Relaxed structures: Fm-3m Au(111) on P-3m1 CaMg2N2(0001)

13 cells of Au(111) on 9 of CaMg2N2(0001), with [4-1-3] along [11-20]; the film is strained by +0.8% and +0.8% in the plane and −1.2% along its normal. The learned potential PET-MAD placed the film on the substrate, for up to three pairs of terminations. DFT then relaxed up to 6 Å on each side of the interface, with the rest of the substrate held and the rest of the film rigid, and the same atoms of each slab alone.

The strained slab of Fm-3m Au(111) alone (Au65), relaxed in r2SCAN+rVV10:
65
Lattice="10.5694 0 0 -5.2847 9.1534 0 0 0 23.04" pbc="T T F"
Au 7.975 0.384 6.84
Au 0.251 1.088 6.841
Au 3.099 1.791 6.841
Au 5.945 2.496 6.84
Au -1.779 3.202 6.84
Au 1.066 3.905 6.841
Au 3.91 4.608 6.84
Au 6.755 5.313 6.84
Au -0.969 6.018 6.84
Au 1.877 6.721 6.84
Au 4.722 7.425 6.84
Au -3.001 8.129 6.84
Au -0.155 8.833 6.839
Au 3.5 0.14 9.204
Au 6.345 0.844 9.204
Au 9.191 1.548 9.204
Au 1.467 2.253 9.204
Au 4.313 2.957 9.204
Au 7.159 3.66 9.204
Au -0.565 4.365 9.204
Au 2.281 5.07 9.204
Au 5.126 5.774 9.204
Au -2.598 6.477 9.204
Au 0.248 7.181 9.204
Au 3.094 7.886 9.204
Au -4.63 8.59 9.204
Au 1.876 0.595 11.525
Au 4.722 1.299 11.525
Au 7.567 2.003 11.525
Au -0.156 2.707 11.525
Au 2.689 3.412 11.525
Au 5.535 4.116 11.525
Au -2.189 4.82 11.525
Au 0.657 5.524 11.525
Au 3.502 6.228 11.525
Au 6.348 6.932 11.525
Au -1.376 7.636 11.525
Au 1.47 8.34 11.525
Au 4.315 9.044 11.525
Au 7.979 0.359 13.866
Au 0.255 1.063 13.866
Au 3.1 1.767 13.866
Au 5.946 2.471 13.866
Au -1.778 3.175 13.866
Au 1.068 3.879 13.866
Au 3.913 4.583 13.866
Au 6.759 5.287 13.866
Au -0.965 5.992 13.866
Au 1.881 6.696 13.866
Au 4.726 7.4 13.866
Au -2.997 8.104 13.866
Au -0.152 8.808 13.866
Au 3.508 0.125 16.26
Au 6.353 0.829 16.26
Au 9.199 1.534 16.26
Au 1.475 2.238 16.26
Au 4.321 2.942 16.26
Au 7.166 3.646 16.26
Au -0.558 4.35 16.26
Au 2.288 5.054 16.26
Au 5.134 5.758 16.26
Au -2.59 6.462 16.26
Au 0.255 7.166 16.26
Au 3.101 7.87 16.26
Au -4.623 8.575 16.26
